Relaxed structures from a DFT study of the etch step *Sr + *OH + HF(g) → *Sr-F + H2O(g) (HF turning OH into H2O, with its F going to Sr) on hydroxylated tetragonal SrTiO3(001), SrO-ended, with 3.3 OH that bridge two Sr and 3.3 lattice OH per nm²

They can include metastable forms and reference structures, such as a clean host or a free molecule. Learned potentials proposed many of the starting structures, and made any amorphous part.

A slab (FH15O63Sr24Ti16), relaxed in r2SCAN+rVV10 with the first 52 atoms held:
119
Lattice="11.0046 0 0 0 11.0046 0 0 0 27.5" pbc="T T F"
H 7.2 3.81 6
H 1.05 4.45 6
H 1.7 9.31 6
H 6.56 9.95 6
O 7.13 3.88 6.95
O 1.12 4.38 6.95
O 1.63 9.38 6.95
O 6.63 9.88 6.95
H 8.07 2.94 7.75
H 0.19 5.32 7.75
H 2.57 8.44 7.75
H 5.69 10.82 7.75
O 5.19 0.32 8.47
O 8.57 2.43 8.47
O 10.69 5.82 8.47
O 3.07 7.94 8.47
Sr 2.66 0.05 8.57
O 10.84 0.17 8.59
O 2.92 2.59 8.59
Sr 0.1 2.71 8.57
Sr 5.46 2.85 8.57
Sr 2.8 5.41 8.57
Sr 8.16 5.55 8.57
O 5.34 5.67 8.59
O 8.42 8.09 8.59
Sr 5.6 8.21 8.57
Sr 10.96 8.35 8.57
Sr 8.3 10.91 8.57
O 6.91 4.1 10.23
O 1.34 4.16 10.23
O 1.41 9.6 10.23
O 6.84 9.67 10.23
Ti 10.99 0.02 10.43
O 6.87 1.38 10.45
Ti 2.77 2.74 10.43
O 9.63 4.13 10.44
Ti 5.49 5.52 10.43
O 1.37 6.88 10.45
Ti 8.27 8.24 10.43
O 4.13 9.63 10.44
Ti 5.49 0.01 10.51
O 1.37 1.38 10.49
Ti 8.27 2.74 10.51
O 4.13 4.13 10.49
Ti 10.99 5.52 10.51
O 6.88 6.88 10.49
Ti 2.77 8.24 10.51
O 9.63 9.63 10.49
O 4.13 1.36 10.72
O 9.61 1.39 10.72
O 4.11 6.89 10.72
O 9.64 6.87 10.72
Sr 2.696 0.039 12.431
Sr 0.051 2.717 12.431
Sr 5.466 2.805 12.43
O 2.596 2.911 12.43
O 8.103 2.909 12.431
O 0.147 5.351 12.432
O 5.659 5.351 12.43
Sr 2.785 5.453 12.434
Sr 8.203 5.539 12.433
Sr 5.553 8.215 12.434
Sr 10.972 8.308 12.43
O 2.606 8.412 12.431
O 8.094 8.414 12.429
O 0.154 10.852 12.43
O 5.65 10.852 12.433
Sr 8.29 10.956 12.432
O 4.139 1.366 14.147
O 9.617 1.391 14.141
O 4.117 6.894 14.142
O 9.64 6.872 14.14
Ti 5.487 0.012 14.338
Ti 10.989 5.515 14.349
Ti 10.988 0.018 14.436
O 1.375 1.38 14.372
O 6.876 1.379 14.424
Ti 2.767 2.738 14.437
Ti 8.264 2.737 14.351
O 4.126 4.131 14.372
O 9.628 4.132 14.429
Ti 5.486 5.519 14.437
O 1.377 6.883 14.419
O 6.877 6.882 14.374
Ti 2.762 8.24 14.351
Ti 8.271 8.239 14.434
O 4.128 9.635 14.433
O 9.627 9.634 14.372
O 6.911 4.097 14.631
O 1.341 4.165 14.63
O 1.409 9.6 14.629
O 6.843 9.668 14.625
Sr 2.652 0.048 16.298
O 10.838 0.169 16.271
O 2.915 2.591 16.272
Sr 0.092 2.71 16.296
Sr 5.459 2.855 16.299
Sr 2.792 5.412 16.297
Sr 8.162 5.549 16.297
O 5.334 5.671 16.272
O 8.419 8.094 16.272
Sr 5.601 8.212 16.292
Sr 10.962 8.351 16.296
Sr 8.293 10.904 16.295
O 5.179 0.332 16.408
O 8.566 2.432 16.391
O 10.692 5.825 16.39
O 3.068 7.94 16.391
H 8.07 2.937 17.112
H 0.184 5.322 17.112
H 2.567 8.441 17.113
H 5.685 10.824 17.085
F 6.662 9.841 17.797
O 7.136 3.884 17.905
O 1.119 4.38 17.906
O 1.626 9.378 17.905
H 7.198 3.814 18.858
H 1.051 4.448 18.86
H 1.696 9.315 18.858

A slab (FH15O63Sr24Ti16), relaxed in r2SCAN+rVV10 with the first 52 atoms held:
119
Lattice="11.0046 0 0 0 11.0046 0 0 0 27.5" pbc="T T F"
H 7.202 3.811 6.001
H 1.052 4.454 6.001
H 1.699 9.312 6
H 6.559 9.95 6.001
O 7.132 3.881 6.954
O 1.125 4.382 6.954
O 1.627 9.383 6.953
O 6.628 9.88 6.954
H 2.567 8.441 7.75
H 5.689 10.823 7.749
H 8.071 2.937 7.75
H 0.185 5.322 7.752
O 5.189 0.32 8.47
O 8.568 2.433 8.471
O 10.689 5.822 8.472
O 3.065 7.939 8.47
Sr 2.659 0.046 8.571
O 10.838 0.168 8.592
O 2.918 2.586 8.591
Sr 0.096 2.71 8.569
Sr 5.461 2.849 8.569
Sr 2.797 5.41 8.571
Sr 8.16 5.549 8.572
O 5.336 5.67 8.591
O 8.421 8.091 8.593
Sr 5.598 8.211 8.57
Sr 10.963 8.352 8.569
Sr 8.299 10.91 8.571
O 6.912 4.096 10.231
O 1.341 4.164 10.23
O 1.41 9.598 10.231
O 6.843 9.667 10.232
Ti 10.989 0.018 10.427
O 6.875 1.38 10.446
Ti 2.769 2.735 10.428
O 9.629 4.127 10.438
Ti 5.487 5.519 10.428
O 1.373 6.882 10.445
Ti 8.273 8.237 10.431
O 4.128 9.629 10.438
Ti 5.491 0.014 10.511
O 1.373 1.379 10.488
Ti 8.268 2.739 10.513
O 4.128 4.127 10.488
Ti 10.993 5.516 10.512
O 6.875 6.882 10.488
Ti 2.765 8.243 10.513
O 9.63 9.63 10.49
O 4.135 1.363 10.721
O 9.615 1.387 10.721
O 4.112 6.889 10.72
O 9.636 6.866 10.723
Sr 2.688 0.046 12.441
Sr 0.053 2.727 12.447
Sr 5.454 2.813 12.443
O 2.625 2.899 12.437
O 8.099 2.886 12.438
O 0.133 5.344 12.427
O 5.637 5.324 12.412
Sr 2.781 5.458 12.437
Sr 8.203 5.535 12.428
Sr 5.557 8.194 12.413
Sr 10.966 8.3 12.45
O 2.625 8.443 12.435
O 8.112 8.437 12.427
O 0.137 10.83 12.439
O 5.646 10.862 12.444
Sr 8.327 10.951 12.441
O 4.146 6.925 14.15
O 9.627 6.872 14.121
O 9.612 1.379 14.167
O 1.404 1.37 14.316
O 4.173 1.361 14.258
O 1.425 6.832 14.32
O 6.866 6.856 14.276
Ti 5.521 10.989 14.28
Ti 2.745 2.751 14.445
Ti 8.276 2.755 14.357
O 4.105 4.14 14.372
O 9.617 4.143 14.421
Ti 5.481 5.519 14.411
Ti 10.976 5.556 14.372
Ti 2.702 8.231 14.372
Ti 0 0.013 14.454
O 6.865 1.372 14.492
Ti 8.275 8.228 14.45
O 9.623 9.627 14.496
O 4.137 9.668 14.504
O 6.894 4.078 14.613
O 1.32 4.151 14.648
O 6.85 9.666 14.585
O 1.397 9.572 14.655
Sr 5.532 8.174 16.129
Sr 8.321 0.003 16.307
Sr 2.701 0.058 16.271
O 10.974 0.255 16.256
O 2.899 2.595 16.29
Sr 0.119 2.728 16.341
Sr 5.444 2.813 16.263
Sr 2.79 5.406 16.307
Sr 8.117 5.51 16.309
O 5.358 5.672 16.253
O 8.173 7.996 16.259
O 8.597 2.512 16.399
O 10.682 5.938 16.371
O 3.04 7.9 16.381
O 5.386 0.166 16.717
Sr 10.736 8.642 16.737
H 8.049 2.949 17.131
H 0.16 5.425 17.089
H 2.589 8.431 17.112
H 5.504 10.995 17.656
O 7.053 3.811 17.92
O 1.091 4.449 17.907
O 1.813 9.466 17.954
F 9.231 9.853 18.106
H 7.13 3.754 18.874
H 1.029 4.513 18.861
H 1.815 9.446 18.912
